Relaxed surfaces of Si4S2O7 (C2)

Miller indices refer to the conventional cell with roughly a = 9.0 Å, b = 5.0 Å, c = 9.6 Å, beta = 94.8°. A slab's termination, or an adsorbate's site, needn't be the most stable one. Unless it was free, the lattice is the bulk crystal's, which may come from another functional.

A (001) slab (28 O, 8 S and 16 Si atoms), relaxed in r2SCAN with the first 28 atoms held:
52
Lattice="5.0032 0 0 0 9.0053 0 0 0 32.7461" pbc="T T F"
O 0.147 0 11.689
O 2.649 4.503 11.689
Si 2.314 4.487 13.262
Si 4.815 8.99 13.262
O 0.792 3.987 13.477
O 3.293 8.49 13.477
O 0.017 1.469 13.848
O 2.518 5.972 13.848
O 3.303 3.461 14.012
O 0.801 7.963 14.012
Si 4.818 2.995 14.305
Si 2.316 7.498 14.305
S 0.292 3.054 16.373
S 2.794 7.556 16.373
S 2.794 0.652 16.519
S 0.292 5.155 16.519
Si 2.316 0.711 18.587
Si 4.818 5.214 18.587
O 0.801 0.245 18.88
O 3.303 4.748 18.88
O 2.518 2.237 19.044
O 0.017 6.74 19.044
O 0.792 4.221 19.415
O 3.293 8.724 19.415
Si 2.314 3.722 19.63
Si 4.815 8.224 19.63
O 2.649 3.706 21.202
O 0.147 8.209 21.202
S 2.189 2.284 7.094
S 0.337 3.275 7.128
S 0.415 5.386 7.188
Si 2.305 1.47 9.102
O 3.144 5.077 9.24
Si 4.618 5.754 9.167
O 1.244 0.275 9.327
O 3.736 0.849 9.537
O 4.532 7.324 9.606
O 1.946 2.74 10.017
Si 4.887 8.846 10.078
Si 2.088 4.332 10.218
O 0.624 5.004 10.178
O 3.297 7.129 22.616
Si 4.781 7.712 22.708
Si 2.363 3.532 22.777
O 0.909 2.755 22.967
Si 4.79 1.72 23.292
O 3.359 2.332 23.316
O 0.842 6.683 23.253
O 4.966 0.2 23.496
O 2.511 4.825 23.632
Si 2.37 6.503 23.878
S 2.871 7.247 25.628

A (001) slab (14 O, 4 S and 8 Si atoms), relaxed in r2SCAN:
26
Lattice="5.0032 0 0 -2.5016 4.5026 0 0 0 32.6003" pbc="T T F"
S 2.737 1.454 6.817
Si 2.349 1.428 8.863
O 0.836 0.937 9.174
O 2.556 2.903 9.509
O 3.321 0.397 9.667
Si 2.338 4.436 9.93
O 0.132 0.039 11.525
Si 2.315 4.471 13.081
O 0.797 3.968 13.339
O 0.028 1.429 13.74
O -1.707 3.422 13.824
Si -0.195 2.968 14.122
S 0.202 3.062 16.233
S 2.704 0.644 16.367
Si 2.307 0.738 18.479
O 0.795 0.285 18.776
O 2.53 2.277 18.86
O 0.797 4.241 19.261
Si 2.315 3.738 19.519
O 2.634 3.667 21.075
Si 2.338 3.772 22.671
O 0.819 3.309 22.934
O 0.055 0.803 23.091
O 3.337 2.77 23.426
Si -0.152 2.278 23.737
S 0.235 2.252 25.783

A (11-1) slab (21 O, 6 S and 12 Si atoms), relaxed in r2SCAN with the first 15 atoms held:
39
Lattice="5.1509 0 0 2.0248 10.3146 0 0 0 26.0976" pbc="T T F"
O 3.101 2.664 10.894
O 2.546 8.639 11.17
Si 2.799 3.074 12.427
O 1.421 3.908 12.475
Si 2.218 8.968 12.714
O 6.027 9.876 12.737
O 3.997 3.962 13.031
S 5.248 6.682 12.987
O 2.65 1.74 13.312
Si 5.429 4.602 13.375
O 3.454 9.744 13.383
Si 2.826 0.18 13.657
S 1.934 7.211 13.872
O 5.822 4.355 14.927
O 3.243 0.014 15.204
O 2.204 10.273 8.146
O 1.81 2.2 8.623
O 4.442 2.48 8.666
S 2.882 5.053 8.813
Si 0.44 1.362 8.9
O 3.295 8.236 8.919
S 4.886 5.597 9.22
Si 3.054 2.944 9.312
Si 4.681 7.66 9.313
O 5.872 8.638 9.476
Si 2.246 9.367 9.663
O 0.435 0.612 10.357
O 4.007 2.232 16.288
O 1.414 1.452 16.409
Si 6.005 4.927 16.434
Si 2.962 0.981 16.476
O 2.342 5.539 16.644
O 4.884 6.06 16.698
Si 3.432 6.689 16.927
Si 5.358 2.192 17.198
O 5.823 3.719 17.484
S 3.087 8.5 17.519
S 3.603 0.303 18.398
O 4.918 1.4 18.557
